Relaxed point defects in CsIn8Lu9Se18 (C2/m)

Each is one defect in a periodic cell, named by the atoms that it adds and removes. Nearby atoms may have rearranged, and its site needn't be the most stable one. Unless it was free, the lattice is the bulk crystal's, which may come from another functional.

In in place of one Lu atom (Cs2In17Lu17Se36, charge -2), relaxed in r2SCAN:
72
Lattice="0 12.1925 0 -10.5593 6.0962 -0.0014 -4.695 0 15.6408" pbc="T T T"
In -3.526 2.053 0.13
In -10.557 10.198 0.128
In -3.571 6.232 0.234
In -6.909 8.146 0.302
In -3.583 10.013 0.287
Se -2.417 4.21 2.193
Se -5.851 6.128 2.335
Se -9.169 8.188 2.284
Se -2.507 12.022 2.272
Se -9.396 12.142 2.325
Se -5.848 14.209 2.278
Se -2.367 8.11 2.394
Se -5.88 10.141 2.401
Se -9.36 16.215 2.354
Lu -4.681 4.072 3.845
Lu -8.212 14.198 3.824
In -1.173 2.024 3.907
Lu -8.2 6.1 3.884
Lu -1.173 10.16 3.895
Lu -11.731 12.167 3.908
Lu -4.697 12.191 3.925
Lu -4.698 8.12 3.992
Lu -8.228 10.161 3.965
Se -7.031 4.044 5.4
Se -10.544 14.221 5.417
Se -3.736 2.108 5.524
Se -10.413 5.954 5.509
Se -3.514 6.058 5.477
Se -7.057 8.118 5.537
Se -3.533 10.128 5.458
Se -7.047 12.222 5.481
Se -10.477 10.341 5.644
In -6.004 14.317 7.514
In -9.274 16.127 7.453
In -2.357 4.107 7.648
In -9.384 8.158 7.682
In -9.378 12.351 7.652
Cs -12.885 6.121 7.813
In -5.874 6.024 7.979
In -5.923 10.205 7.968
In -12.802 14.168 8.079
Se -8.205 6.064 10.076
Se -4.66 8.111 10.1
Se -8.216 10.188 10.112
Se -4.692 4.072 10.158
Se -11.723 8.192 10.199
Se -11.733 12.211 10.194
Se -4.753 12.187 10.223
Se -11.708 16.165 10.215
Se -8.236 14.211 10.273
Lu -3.52 2.05 11.728
Lu -7.055 4.063 11.715
Lu -10.53 6.11 11.691
Lu -3.522 6.063 11.736
Lu -7.076 8.104 11.655
Lu -10.549 10.158 11.748
Lu -3.518 10.166 11.718
Lu -7.073 12.203 11.758
Lu -10.524 14.2 11.803
Se -12.851 6.086 13.225
Se -9.363 8.119 13.183
Se -5.888 10.073 13.228
Se -5.879 2.093 13.258
Se -9.389 4.094 13.336
Se -5.871 6.114 13.272
Se -12.911 10.167 13.312
Se -9.394 12.159 13.385
Se -12.942 14.216 13.358
In -4.795 8.068 15.386
In -11.672 4.101 15.453
In -11.723 12.118 15.519
Cs -4.706 0.009 15.635

In in place of one Lu atom (Cs2In17Lu17Se36, charge -1, atomic moments summing to 0.6 μB), relaxed in r2SCAN:
72
Lattice="0 12.1925 0 -10.5593 6.0962 -0.0014 -4.695 0 15.6408" pbc="T T T"
In -3.552 2.06 0.071
In -10.551 10.224 0.085
In -3.514 6.128 0.175
In -3.559 10.109 0.246
In -6.994 8.166 0.255
Se -2.36 4.116 2.262
Se -5.855 6.125 2.303
Se -9.282 8.188 2.35
Se -2.442 12.123 2.347
Se -9.39 12.159 2.335
Se -5.857 14.211 2.296
Se -2.36 8.114 2.353
Se -5.883 10.149 2.374
Se -9.361 16.209 2.368
Lu -4.688 4.079 3.848
In -1.172 2.028 3.903
Lu -8.194 6.091 3.886
Lu -1.172 6.084 3.904
Lu -1.172 10.143 3.907
Lu -4.703 12.19 3.929
Lu -8.209 14.202 3.854
Lu -4.694 8.119 3.954
Lu -8.226 10.166 3.961
Se -7.026 4.047 5.44
Se -3.54 10.118 5.448
Se -3.626 2.107 5.464
Se -10.467 6.04 5.452
Se -3.515 6.069 5.464
Se -7.045 8.118 5.517
Se -7.046 12.212 5.503
Se -10.544 14.212 5.456
Se -10.543 10.23 5.562
In -9.329 16.211 7.508
In -5.922 14.291 7.571
In -2.362 4.13 7.691
In -9.357 8.155 7.745
In -9.408 12.237 7.696
Cs -12.887 6.123 7.816
In -5.861 6.058 7.955
In -5.906 10.179 7.956
In -12.834 14.175 8.068
Se -4.686 4.067 10.144
Se -8.212 6.087 10.089
Se -4.674 8.112 10.119
Se -8.223 10.165 10.131
Se -11.706 8.188 10.218
Se -11.732 12.193 10.184
Se -4.748 12.183 10.214
Se -8.23 14.208 10.19
Se -11.711 16.178 10.209
Lu -3.52 2.041 11.728
Lu -7.057 4.063 11.689
Lu -10.532 6.104 11.715
Lu -3.521 6.062 11.731
Lu -7.076 8.105 11.695
Lu -3.52 10.168 11.72
Lu -7.07 12.2 11.737
Lu -10.545 10.156 11.773
Lu -10.525 14.2 11.76
Se -5.896 2.093 13.243
Se -12.853 6.083 13.237
Se -5.888 10.085 13.239
Se -9.382 4.069 13.321
Se -5.868 6.097 13.275
Se -9.368 8.114 13.269
Se -12.917 10.166 13.316
Se -12.928 14.214 13.335
Se -9.387 12.183 13.369
In -4.765 8.077 15.391
In -11.689 4.077 15.465
In -11.742 12.158 15.534
Cs -4.706 0.016 15.636
